Relaxed structures from a DFT study of these cases:
- (cyclopentadienyl)tris(dimethylamido)hafnium adsorbed on a full inhibitor layer of isopropanol (bound by iPrOH → C3H7O* + ½ H2; 3.8 per nm²) on bare Ru(0001)
- the reaction HfCp(NMe2)3 → C11H22HfN3* + H* (by C-H scission; HfCp(NMe2)3 = (cyclopentadienyl)tris(dimethylamido)hafnium) at a full inhibitor layer of isopropanol (bound by iPrOH → C3H7O* + ½ H2; 3.8 per nm²) on bare Ru(0001)
- the reaction [C3H7O]* + HfCp(NMe2)3 → NMe2* + [C3H7O]Hf(C5H5)(NMe2)2 (HfCp(NMe2)3 = (cyclopentadienyl)tris(dimethylamido)hafnium) at a full inhibitor layer of isopropanol (bound by iPrOH → C3H7O* + ½ H2; 3.8 per nm²) on bare Ru(0001)
- the reaction HfCp(NMe2)3 → Hf(C5H5)(NMe2)2* + NMe2* (HfCp(NMe2)3 = (cyclopentadienyl)tris(dimethylamido)hafnium) at a full inhibitor layer of isopropanol (bound by iPrOH → C3H7O* + ½ H2; 3.8 per nm²) on bare Ru(0001)
- (cyclopentadienyl)tris(dimethylamido)hafnium adsorbed on a full inhibitor layer of isopropanol (bound by iPrOH → C3H7O* + ½ H2; 3.8 per nm²), less one molecule per cell, on bare Ru(0001)
- the reaction HfCp(NMe2)3 → C11H22HfN3* + H* (by C-H scission; HfCp(NMe2)3 = (cyclopentadienyl)tris(dimethylamido)hafnium) at a full inhibitor layer of isopropanol (bound by iPrOH → C3H7O* + ½ H2; 3.8 per nm²), less one molecule per cell, on bare Ru(0001)

They can include metastable forms and reference structures, such as a clean host or a free molecule. Learned potentials proposed many of the starting structures, and made any amorphous part.

A slab (C29H65HfN3O6Ru100), relaxed in r2SCAN+rVV10 with the first 50 atoms held:
204
Lattice="13.485 0 0 -6.7425 11.6784 0 0 0 30" pbc="T T F"
Ru 0 1.557 6
Ru 2.697 1.557 6
Ru 5.394 1.557 6
Ru 8.091 1.557 6
Ru 10.788 1.557 6
Ru -1.349 3.893 6
Ru 1.348 3.893 6
Ru 4.045 3.893 6
Ru 6.742 3.893 6
Ru 9.439 3.893 6
Ru -2.697 6.229 6
Ru 0 6.229 6
Ru 2.697 6.229 6
Ru 5.394 6.229 6
Ru 8.091 6.229 6
Ru -4.046 8.564 6
Ru -1.349 8.564 6
Ru 1.348 8.564 6
Ru 4.045 8.564 6
Ru 6.742 8.564 6
Ru -5.394 10.9 6
Ru -2.697 10.9 6
Ru 0 10.9 6
Ru 2.697 10.9 6
Ru 5.394 10.9 6
Ru 1.348 0.779 8.126
Ru 4.045 0.779 8.126
Ru 6.742 0.779 8.126
Ru 9.439 0.779 8.126
Ru 12.136 0.779 8.126
Ru 0 3.114 8.126
Ru 2.697 3.114 8.126
Ru 5.394 3.114 8.126
Ru 8.091 3.114 8.126
Ru 10.788 3.114 8.126
Ru -1.349 5.45 8.126
Ru 1.348 5.45 8.126
Ru 4.045 5.45 8.126
Ru 6.742 5.45 8.126
Ru 9.439 5.45 8.126
Ru -2.697 7.786 8.126
Ru 0 7.786 8.126
Ru 2.697 7.786 8.126
Ru 5.394 7.786 8.126
Ru 8.091 7.786 8.126
Ru -4.046 10.121 8.126
Ru -1.349 10.121 8.126
Ru 1.348 10.121 8.126
Ru 4.045 10.121 8.126
Ru 6.742 10.121 8.126
Ru 10.787 1.562 10.212
Ru 1.357 3.9 10.217
Ru -2.693 6.232 10.239
Ru 8.09 6.218 10.239
Ru -4.042 8.575 10.25
Ru 4.048 8.551 10.218
Ru -5.386 10.898 10.216
Ru -0.009 10.901 10.217
Ru 0.003 1.564 10.273
Ru 2.697 1.57 10.26
Ru 5.408 1.563 10.256
Ru 8.081 1.556 10.265
Ru -1.354 3.892 10.267
Ru 4.044 3.877 10.262
Ru 6.742 3.899 10.256
Ru 9.445 3.892 10.267
Ru 0.005 6.233 10.255
Ru 2.683 6.237 10.272
Ru 5.41 6.236 10.261
Ru -1.347 8.566 10.267
Ru 1.356 8.559 10.27
Ru 6.734 8.552 10.282
Ru -2.698 10.884 10.269
Ru 2.692 10.902 10.268
Ru 5.392 10.903 10.263
Ru 1.345 0.731 12.306
Ru 4.043 0.833 12.279
Ru 6.739 0.774 12.331
Ru 9.471 0.798 12.304
Ru 12.096 0.803 12.303
Ru 0.054 3.149 12.31
Ru 2.71 3.104 12.335
Ru 5.41 3.122 12.311
Ru 8.041 3.136 12.291
Ru 10.791 3.108 12.33
Ru 4.094 5.427 12.281
Ru 6.713 5.427 12.31
Ru -1.357 5.454 12.287
Ru 1.35 5.462 12.341
Ru 9.45 5.475 12.31
Ru 0.025 7.728 12.295
Ru 8.108 7.729 12.305
Ru -2.705 7.779 12.312
Ru 2.7 7.79 12.345
Ru 5.391 7.783 12.342
Ru -1.346 10.12 12.313
Ru 1.301 10.15 12.301
Ru 4.048 10.074 12.291
Ru 6.781 10.149 12.291
Ru -4.054 10.15 12.324
O 10.779 1.549 13.838
O 4.069 8.614 13.839
O -0.079 10.904 13.849
O 1.443 3.941 13.854
O -4.002 6.983 13.865
O -5.5 10.92 13.869
H 4.542 0.212 14.944
H 3.658 4.737 15.116
H 8.369 5.018 15.087
H -2.465 5.148 15.051
H -1.737 6.762 15.12
H -1.843 9.385 15.243
H 2.648 10.359 15.154
C -5.9 11.026 15.246
H 6.536 11.356 15.223
H 1.756 1.286 15.319
H 5.858 1.324 15.335
C 10.766 1.538 15.277
H -0.593 1.827 15.304
H 3.498 2.993 15.312
C 1.62 4.062 15.286
H 1.483 6.207 15.269
C -3.873 6.75 15.271
H -0.193 8.757 15.33
C 4.155 8.835 15.259
H 7.208 8.905 15.278
C -0.331 10.91 15.264
H 8.614 1.633 15.371
H 9.433 3.201 15.369
H 4.98 9.546 15.395
H -1.525 3.31 15.519
H -0.063 5.382 15.479
C -2.523 6.128 15.539
H 5.346 7.057 15.486
C 5.433 0.345 15.569
H 10.8 0.479 15.57
C 3.088 3.956 15.63
H 7.51 6.451 15.642
H 2.037 8.752 15.577
H 1.076 3.22 15.728
C 8.449 5.9 15.732
C 2.86 9.455 15.732
C -0.854 9.552 15.685
H 0.633 11.109 15.749
C 9.482 2.179 15.752
C 12.004 2.25 15.778
C 0.991 5.356 15.752
H -3.908 7.732 15.755
C 1.697 0.387 15.936
H 3.634 6.841 15.871
C 7.686 9.667 15.9
C 4.477 7.53 15.951
H -4.746 9.408 16.022
H 2.709 0.008 16.082
H 5.13 0.317 16.618
H 6.469 3.396 16.63
H -2.349 6.008 16.611
H 3.238 4.066 16.707
H 9.438 2.212 16.844
H 1.079 5.454 16.837
H 8.582 5.567 16.764
H -0.928 9.49 16.775
H 2.915 9.708 16.794
H 1.277 0.651 16.91
H 12.093 2.154 16.863
H 7.214 9.674 16.886
H 4.685 7.698 17.01
H 7.171 1.127 17.518
C 6.001 3.691 17.56
H 6.554 5.84 17.717
H 8.62 0.216 17.938
H 10.669 4.458 18.122
C 6.042 4.986 18.129
C 7.69 0.645 18.343
H 5 1.826 18.262
C 5.222 2.871 18.413
H 9.338 6.559 18.591
H 0.334 11.476 18.692
H 10.314 3.026 19.097
C 10.322 4.117 19.108
C 5.3 4.963 19.332
N 7.965 1.584 19.406
N 9.004 4.631 19.424
C 4.79 3.654 19.506
C 9.019 6.075 19.528
Hf 7.33 3.504 19.73
H -2.418 4.447 19.848
H 8.028 6.463 19.78
H 9.742 0.608 20.012
H 5.154 5.793 20.009
H 4.188 3.314 20.335
H 9.712 6.412 20.314
C 8.78 0.944 20.428
H 8.28 0.055 20.843
H 8.987 1.631 21.251
H 5.765 2.059 21.801
N 7.228 3.571 21.77
H 8.703 5.011 22.141
C 6.268 2.753 22.48
C 7.965 4.417 22.681
H 5.493 3.353 22.984
H 7.305 5.106 23.231
H 6.762 2.146 23.254
H 8.499 3.82 23.436

A slab (C29H65HfN3O6Ru100), relaxed in r2SCAN+rVV10 with the first 50 atoms held:
204
Lattice="13.485 0 0 -6.7425 11.6784 0 0 0 30" pbc="T T F"
Ru 0 1.557 6
Ru 2.697 1.557 6
Ru 5.394 1.557 6
Ru 8.091 1.557 6
Ru 10.788 1.557 6
Ru -1.349 3.893 6
Ru 1.348 3.893 6
Ru 4.045 3.893 6
Ru 6.742 3.893 6
Ru 9.439 3.893 6
Ru -2.697 6.229 6
Ru 0 6.229 6
Ru 2.697 6.229 6
Ru 5.394 6.229 6
Ru 8.091 6.229 6
Ru -4.046 8.564 6
Ru -1.349 8.564 6
Ru 1.348 8.564 6
Ru 4.045 8.564 6
Ru 6.742 8.564 6
Ru -5.394 10.9 6
Ru -2.697 10.9 6
Ru 0 10.9 6
Ru 2.697 10.9 6
Ru 5.394 10.9 6
Ru 1.348 0.779 8.126
Ru 4.045 0.779 8.126
Ru 6.742 0.779 8.126
Ru 9.439 0.779 8.126
Ru 12.136 0.779 8.126
Ru 0 3.114 8.126
Ru 2.697 3.114 8.126
Ru 5.394 3.114 8.126
Ru 8.091 3.114 8.126
Ru 10.788 3.114 8.126
Ru -1.349 5.45 8.126
Ru 1.348 5.45 8.126
Ru 4.045 5.45 8.126
Ru 6.742 5.45 8.126
Ru 9.439 5.45 8.126
Ru -2.697 7.786 8.126
Ru 0 7.786 8.126
Ru 2.697 7.786 8.126
Ru 5.394 7.786 8.126
Ru 8.091 7.786 8.126
Ru -4.046 10.121 8.126
Ru -1.349 10.121 8.126
Ru 1.348 10.121 8.126
Ru 4.045 10.121 8.126
Ru 6.742 10.121 8.126
Ru 10.788 1.563 10.211
Ru 1.359 3.901 10.218
Ru -2.694 6.231 10.241
Ru 8.09 6.218 10.24
Ru 4.048 8.548 10.217
Ru -4.041 8.575 10.249
Ru -5.385 10.897 10.216
Ru -0.009 10.902 10.216
Ru 0.004 1.562 10.272
Ru 2.696 1.571 10.259
Ru 5.41 1.564 10.258
Ru 8.08 1.553 10.267
Ru -1.355 3.891 10.267
Ru 4.044 3.873 10.263
Ru 6.74 3.9 10.257
Ru 9.447 3.892 10.268
Ru 0.004 6.232 10.254
Ru 2.681 6.238 10.272
Ru 5.413 6.236 10.262
Ru -1.347 8.567 10.267
Ru 1.358 8.559 10.27
Ru 6.733 8.551 10.282
Ru -2.696 10.882 10.271
Ru 2.693 10.902 10.264
Ru 5.392 10.904 10.262
Ru 1.346 0.731 12.307
Ru 4.043 0.835 12.279
Ru 6.739 0.775 12.337
Ru 9.471 0.793 12.303
Ru 12.099 0.802 12.303
Ru 0.053 3.148 12.311
Ru 2.712 3.1 12.338
Ru 5.411 3.121 12.315
Ru 8.041 3.136 12.291
Ru 10.792 3.112 12.334
Ru 4.095 5.426 12.279
Ru 6.713 5.427 12.312
Ru -1.357 5.451 12.287
Ru 1.349 5.465 12.339
Ru 9.449 5.473 12.315
Ru 0.024 7.726 12.295
Ru 8.109 7.729 12.308
Ru -2.702 7.781 12.314
Ru 2.699 7.787 12.347
Ru 5.395 7.782 12.344
Ru -1.347 10.117 12.316
Ru 4.047 10.077 12.29
Ru 6.78 10.149 12.294
Ru -4.051 10.151 12.327
Ru 1.305 10.151 12.301
O 10.776 1.544 13.832
O 1.438 3.948 13.85
O 4.074 8.616 13.836
O -0.064 10.89 13.847
O -4.002 6.983 13.861
O -5.503 10.924 13.869
H 4.555 0.114 14.98
H 3.647 4.763 15.103
H 8.411 5.005 15.134
H -2.471 5.176 15.108
H -1.749 6.793 15.129
H 2.683 10.384 15.131
H 1.479 6.239 15.233
H -0.115 8.7 15.247
H -1.777 9.298 15.246
C -5.897 11.059 15.246
H 6.532 11.363 15.222
H 1.703 1.343 15.254
H 8.598 1.509 15.32
C 10.752 1.508 15.269
H -0.623 1.882 15.316
H 3.484 3.022 15.332
C 1.607 4.094 15.281
C -3.886 6.776 15.273
C 4.18 8.851 15.253
H 7.277 8.928 15.333
C -0.294 10.852 15.265
H 5.838 1.248 15.42
H 9.344 3.111 15.4
H -0.072 5.423 15.438
H 5.018 9.55 15.37
H 10.83 0.447 15.544
H -1.615 3.324 15.546
H 5.34 7.055 15.488
C 5.441 0.248 15.612
C 3.074 3.991 15.63
C -2.534 6.17 15.564
H 7.494 6.44 15.581
H 2.067 8.798 15.619
C 9.433 2.076 15.743
H 1.061 3.261 15.736
C 0.979 5.397 15.722
C 8.442 5.92 15.735
H -3.937 7.766 15.737
C -0.776 9.469 15.657
C 2.9 9.497 15.733
H 0.669 11.065 15.744
C 11.955 2.263 15.791
C 1.679 0.461 15.897
H 3.63 6.876 15.903
C 7.728 9.721 15.937
H 2.704 0.116 16.039
C 4.486 7.551 15.958
H -4.697 9.497 16.073
H 6.588 3.48 16.562
H -2.363 6.084 16.641
H 5.14 0.164 16.659
H 3.221 4.122 16.705
H -0.808 9.367 16.745
H 9.367 2.061 16.832
H 1.057 5.509 16.807
H 8.545 5.646 16.788
H 2.981 9.784 16.785
H 1.265 0.739 16.87
H 12.042 2.155 16.875
H 7.25 9.739 16.92
H 4.713 7.733 17.011
C 6.023 3.737 17.449
H 7.194 1.05 17.638
H 6.45 5.911 17.684
H 10.575 4.356 17.95
H 5.059 1.817 18.034
C 5.948 5.025 18.039
C 5.216 2.867 18.217
H 8.606 0.191 18.252
C 7.642 0.64 18.541
H 9.396 6.521 18.658
H 10.178 2.898 18.873
C 10.25 3.985 18.934
H 0.262 11.494 18.901
C 5.103 4.944 19.17
C 4.65 3.606 19.277
N 8.981 4.547 19.341
N 7.825 1.662 19.546
C 9.081 5.975 19.562
Hf 7.198 3.605 19.662
H -2.439 4.237 19.652
H 4.86 5.755 19.84
H 8.118 6.39 19.88
H 3.994 3.21 20.037
H 9.543 0.753 20.384
H 9.813 6.209 20.35
C 8.55 1.122 20.684
H 8.014 0.277 21.144
H 8.696 1.879 21.457
N 6.94 4.084 21.648
H 4.844 4.156 21.859
H 9.031 4.196 21.91
C 5.75 4.277 22.449
C 8.111 4.286 22.488
H 5.73 5.283 22.899
H 8.099 5.285 22.952
H 5.704 3.559 23.282
H 8.149 3.554 23.31

A slab (C29H65HfN3O6Ru100), relaxed in r2SCAN+rVV10 with the first 50 atoms held:
204
Lattice="13.485 0 0 -6.7425 11.6784 0 0 0 30" pbc="T T F"
Ru 0 1.557 6
Ru 2.697 1.557 6
Ru 5.394 1.557 6
Ru 8.091 1.557 6
Ru 10.788 1.557 6
Ru -1.349 3.893 6
Ru 1.348 3.893 6
Ru 4.045 3.893 6
Ru 6.742 3.893 6
Ru 9.439 3.893 6
Ru -2.697 6.229 6
Ru 0 6.229 6
Ru 2.697 6.229 6
Ru 5.394 6.229 6
Ru 8.091 6.229 6
Ru -4.046 8.564 6
Ru -1.349 8.564 6
Ru 1.348 8.564 6
Ru 4.045 8.564 6
Ru 6.742 8.564 6
Ru -5.394 10.9 6
Ru -2.697 10.9 6
Ru 0 10.9 6
Ru 2.697 10.9 6
Ru 5.394 10.9 6
Ru 1.348 0.779 8.126
Ru 4.045 0.779 8.126
Ru 6.742 0.779 8.126
Ru 9.439 0.779 8.126
Ru 12.136 0.779 8.126
Ru 0 3.114 8.126
Ru 2.697 3.114 8.126
Ru 5.394 3.114 8.126
Ru 8.091 3.114 8.126
Ru 10.788 3.114 8.126
Ru -1.349 5.45 8.126
Ru 1.348 5.45 8.126
Ru 4.045 5.45 8.126
Ru 6.742 5.45 8.126
Ru 9.439 5.45 8.126
Ru -2.697 7.786 8.126
Ru 0 7.786 8.126
Ru 2.697 7.786 8.126
Ru 5.394 7.786 8.126
Ru 8.091 7.786 8.126
Ru -4.046 10.121 8.126
Ru -1.349 10.121 8.126
Ru 1.348 10.121 8.126
Ru 4.045 10.121 8.126
Ru 6.742 10.121 8.126
Ru 5.404 1.561 10.236
Ru 10.779 1.563 10.212
Ru 1.356 3.898 10.213
Ru 8.095 6.222 10.211
Ru 4.039 8.561 10.21
Ru -5.39 10.9 10.218
Ru 8.093 1.535 10.254
Ru 0.008 1.564 10.268
Ru 2.698 1.566 10.264
Ru -1.352 3.885 10.271
Ru 4.046 3.884 10.262
Ru 6.725 3.905 10.25
Ru 9.452 3.899 10.301
Ru -2.7 6.226 10.262
Ru 0.008 6.235 10.254
Ru 2.683 6.241 10.268
Ru 5.396 6.228 10.261
Ru -4.043 8.572 10.272
Ru -1.327 8.557 10.258
Ru 1.358 8.55 10.259
Ru 6.739 8.564 10.263
Ru -2.694 10.896 10.278
Ru -0.008 10.899 10.268
Ru 2.696 10.913 10.257
Ru 5.398 10.901 10.255
Ru 1.333 0.729 12.306
Ru 4.047 0.798 12.293
Ru 6.746 0.826 12.319
Ru 9.46 0.773 12.316
Ru 12.095 0.802 12.28
Ru 0.05 3.147 12.308
Ru 2.672 3.129 12.303
Ru 5.423 3.106 12.321
Ru 8.07 3.099 12.274
Ru 10.806 3.113 12.347
Ru -1.401 5.407 12.278
Ru 1.354 5.418 12.326
Ru 4.101 5.429 12.278
Ru 6.755 5.473 12.3
Ru 9.439 5.458 12.331
Ru 8.087 7.743 12.289
Ru -2.667 7.778 12.323
Ru 5.362 7.808 12.288
Ru -4.077 10.132 12.3
Ru -1.363 10.104 12.338
Ru 4.046 10.069 12.28
Ru 6.781 10.147 12.298
Ru 1.347 10.18 12.283
Ru -0.006 7.795 12.411
Ru 2.742 7.815 12.355
H 1.386 7.001 13.335
O 10.79 1.511 13.838
O 1.489 3.979 13.906
O 8 6.28 13.859
O -5.618 11.008 13.924
O 6.467 2.189 13.992
O 3.889 8.782 13.967
C -1.078 8.347 14.091
H 4.366 0.442 14.378
H 1.819 10.405 14.494
H -2.208 6.461 14.609
C -2.181 7.545 14.608
C -1.284 9.668 14.662
H -0.523 10.434 14.745
H 3.927 2.14 14.795
H 3.244 5.799 14.845
H 5.589 6.595 14.947
H 6.223 11.672 14.908
H 3.888 4.159 14.969
H 6.099 4.911 15.027
C 4.517 1.274 15.1
H 1.444 8.762 15.099
C 5.978 1.646 15.218
C -6.278 11.263 15.169
H 1.48 1.458 15.306
C 10.803 1.505 15.271
H -0.796 2.537 15.3
H 8.917 2.491 15.299
C 1.757 4.316 15.274
H 0.863 6.275 15.261
C 7.691 6.308 15.263
C -3.073 8.382 15.344
H 6.549 9.225 15.271
C 3.52 9.309 15.25
C 2.049 9.653 15.275
H 6.573 0.744 15.411
H 8.804 0.746 15.45
H 11.267 3.579 15.398
C 3.165 4.855 15.398
C -2.521 9.673 15.399
H 4.117 10.221 15.386
H 8.62 4.41 15.528
H -0.274 4.955 15.533
C 6.255 5.9 15.462
H 11.223 0.541 15.585
H 7.811 7.343 15.598
C 11.693 2.631 15.739
C 9.381 1.618 15.759
C 0.729 5.314 15.762
H -4.029 8.091 15.751
H -3.038 10.542 15.779
H 1.667 3.386 15.85
H 9.685 5.77 15.86
C 7.027 9.963 15.922
C 1.237 0.616 15.958
C 8.667 5.403 15.976
H 4.124 0.921 16.057
H -5.486 9.581 16.245
H 1.761 10.089 16.234
H 2.164 0.191 16.345
H 5.441 3.418 16.341
H 3.242 7.436 16.282
H 4.904 8.052 16.342
C 6.16 2.602 16.391
H 7.162 3.02 16.416
H 3.424 5.041 16.444
C 3.854 8.335 16.364
H 5.996 5.876 16.525
H -1.986 5.246 16.746
H 0.648 0.977 16.805
H 9.34 1.715 16.848
H 11.776 2.638 16.829
H 0.817 5.461 16.841
H 6.403 10.112 16.808
H 8.435 5.327 17.042
H 5.989 2.066 17.328
H 3.647 8.801 17.331
H -1.058 11.42 17.265
Hf -1.72 8.574 17.406
H 0.692 11.533 17.429
C -1.825 5.344 17.815
C -0.217 11.134 17.904
H -1.003 4.67 18.091
N -0.162 9.7 18.064
N -1.531 6.71 18.161
H -2.73 4.985 18.332
H 8.168 8.57 18.52
N -3.296 9.199 18.512
H 1.905 9.709 18.465
H -4.121 7.265 18.6
H -4.532 10.906 18.656
H -2.795 11.24 18.663
H 1.069 8.21 18.887
C -4.338 8.282 18.934
C 0.969 9.297 18.87
H -0.337 11.653 18.869
C -3.556 10.535 19.003
C -1.294 6.833 19.595
H -0.387 6.293 19.901
H -1.167 7.881 19.893
H 0.883 9.655 19.908
H -4.441 8.266 20.03
H -3.569 10.566 20.103
H -2.139 6.433 20.173

A slab (C29H65HfN3O6Ru100), relaxed in r2SCAN+rVV10 with the first 50 atoms held:
204
Lattice="13.485 0 0 -6.7425 11.6784 0 0 0 30" pbc="T T F"
Ru 0 1.557 6
Ru 2.697 1.557 6
Ru 5.394 1.557 6
Ru 8.091 1.557 6
Ru 10.788 1.557 6
Ru -1.349 3.893 6
Ru 1.348 3.893 6
Ru 4.045 3.893 6
Ru 6.742 3.893 6
Ru 9.439 3.893 6
Ru -2.697 6.229 6
Ru 0 6.229 6
Ru 2.697 6.229 6
Ru 5.394 6.229 6
Ru 8.091 6.229 6
Ru -4.046 8.564 6
Ru -1.349 8.564 6
Ru 1.348 8.564 6
Ru 4.045 8.564 6
Ru 6.742 8.564 6
Ru -5.394 10.9 6
Ru -2.697 10.9 6
Ru 0 10.9 6
Ru 2.697 10.9 6
Ru 5.394 10.9 6
Ru 1.348 0.779 8.126
Ru 4.045 0.779 8.126
Ru 6.742 0.779 8.126
Ru 9.439 0.779 8.126
Ru 12.136 0.779 8.126
Ru 0 3.114 8.126
Ru 2.697 3.114 8.126
Ru 5.394 3.114 8.126
Ru 8.091 3.114 8.126
Ru 10.788 3.114 8.126
Ru -1.349 5.45 8.126
Ru 1.348 5.45 8.126
Ru 4.045 5.45 8.126
Ru 6.742 5.45 8.126
Ru 9.439 5.45 8.126
Ru -2.697 7.786 8.126
Ru 0 7.786 8.126
Ru 2.697 7.786 8.126
Ru 5.394 7.786 8.126
Ru 8.091 7.786 8.126
Ru -4.046 10.121 8.126
Ru -1.349 10.121 8.126
Ru 1.348 10.121 8.126
Ru 4.045 10.121 8.126
Ru 6.742 10.121 8.126
Ru 8.089 1.533 10.249
Ru 5.407 1.561 10.233
Ru 10.779 1.561 10.212
Ru 1.354 3.897 10.215
Ru 8.095 6.223 10.207
Ru 4.039 8.56 10.211
Ru -5.391 10.9 10.221
Ru 0.003 1.561 10.269
Ru 2.692 1.569 10.265
Ru -1.352 3.883 10.27
Ru 4.048 3.885 10.266
Ru 6.726 3.911 10.256
Ru 9.457 3.897 10.29
Ru -2.693 6.225 10.25
Ru 0.011 6.234 10.26
Ru 2.686 6.236 10.267
Ru 5.395 6.228 10.263
Ru 1.353 8.547 10.264
Ru -4.05 8.571 10.268
Ru -1.324 8.559 10.254
Ru 6.734 8.563 10.27
Ru -2.693 10.897 10.276
Ru -0.007 10.898 10.266
Ru 2.696 10.909 10.258
Ru 5.398 10.902 10.26
Ru 1.33 0.726 12.309
Ru 4.046 0.804 12.289
Ru 6.752 0.823 12.315
Ru 9.456 0.773 12.311
Ru 12.085 0.806 12.287
Ru 0.047 3.147 12.314
Ru 2.665 3.135 12.303
Ru 5.433 3.113 12.326
Ru 8.081 3.1 12.259
Ru 10.805 3.113 12.345
Ru -1.405 5.412 12.278
Ru 1.359 5.42 12.336
Ru 4.114 5.423 12.286
Ru 6.748 5.472 12.319
Ru 9.452 5.456 12.311
Ru 8.087 7.743 12.288
Ru -2.678 7.786 12.301
Ru 2.737 7.801 12.349
Ru 5.354 7.801 12.298
Ru -4.077 10.131 12.295
Ru -1.355 10.105 12.33
Ru 4.043 10.074 12.286
Ru 6.784 10.149 12.303
Ru 1.344 10.175 12.285
Ru -0.028 7.784 12.433
H 1.384 7 13.346
O 8.119 6.194 13.832
O 10.738 1.488 13.852
O 1.365 3.916 13.889
O 3.851 8.752 13.94
O -5.613 11.016 13.945
O 6.469 2.14 13.999
C -1.15 8.35 14.103
H 4.317 0.434 14.243
H 3.919 2.197 14.502
H 1.882 10.405 14.481
H -2.481 6.581 14.601
C -2.352 7.657 14.572
C -1.291 9.704 14.63
H -0.478 10.407 14.754
H 13.05 0.181 14.909
C 4.412 1.317 14.923
H 1.29 8.777 14.949
H 7.797 3.865 14.993
H 9.49 4.361 15.064
H 3.236 5.137 15.129
H 6.147 9.393 15.053
C 5.867 1.625 15.182
H -0.598 5.044 15.185
C 8.086 5.961 15.245
H 0.73 6.204 15.228
C -3.236 8.603 15.189
C 1.972 9.583 15.22
C -6.299 11.265 15.179
H 8.717 0.637 15.273
C 10.777 1.241 15.264
C 1.345 4.139 15.31
H 5.966 5.656 15.277
C 3.395 9.081 15.259
C -2.582 9.835 15.257
H 11.177 0.226 15.382
H 6.402 0.7 15.428
H -0.81 2.236 15.382
C 8.499 4.538 15.49
H 6.467 7.329 15.513
H -4.256 8.429 15.494
H 1.732 1.246 15.609
C 0.378 5.253 15.633
H 4.056 9.875 15.624
H -3.037 10.742 15.611
H 8.825 6.626 15.702
H 3.883 1.032 15.834
C 9.384 1.283 15.845
H 8.986 2.292 15.804
H 0.982 3.209 15.762
H 11.292 3.251 15.778
H 3.352 3.52 15.828
C 2.75 4.424 15.802
C 6.708 6.297 15.762
H 2.806 7.104 15.801
C 6.733 9.956 15.784
C 11.71 2.251 15.892
C 1.303 0.39 16.131
H 5.645 3.579 16.069
H 7.595 9.356 16.081
H 4.505 7.453 16.151
C 3.499 7.867 16.155
H 1.669 9.987 16.187
C 5.988 2.585 16.359
H -2.543 5.447 16.398
H 8.516 4.318 16.56
H -4.638 11.455 16.55
H 7.014 2.657 16.712
H 0.257 5.354 16.714
H 6.123 10.132 16.676
H 2.729 4.851 16.808
H 6.651 6.166 16.847
H 9.403 0.952 16.887
H 0.697 0.758 16.963
H 11.858 2.045 16.956
H 5.367 2.238 17.189
H 3.229 8.127 17.181
Hf -1.816 8.636 17.218
H -1.137 11.413 17.287
H 0.627 11.473 17.297
C -2.343 5.458 17.467
H -1.664 4.623 17.687
C -0.248 11.085 17.837
N -1.787 6.721 17.874
H 9.025 7.625 17.93
H 10.197 5.251 17.996
N -0.223 9.646 17.969
H 8.087 9.058 18.375
N -3.296 9.314 18.432
H 1.849 9.593 18.358
C -4.481 8.492 18.597
H 0.973 8.111 18.755
C 0.902 9.2 18.757
H -0.273 11.584 18.819
H -4.22 11.093 19.096
H -2.454 11.076 19.208
C -1.487 6.704 19.3
C -3.346 10.46 19.31
H -0.662 6.013 19.528
H -4.571 8.115 19.628
H -1.194 7.695 19.661
H 0.828 9.541 19.801
H -2.362 6.39 19.888
H -3.422 10.155 20.366
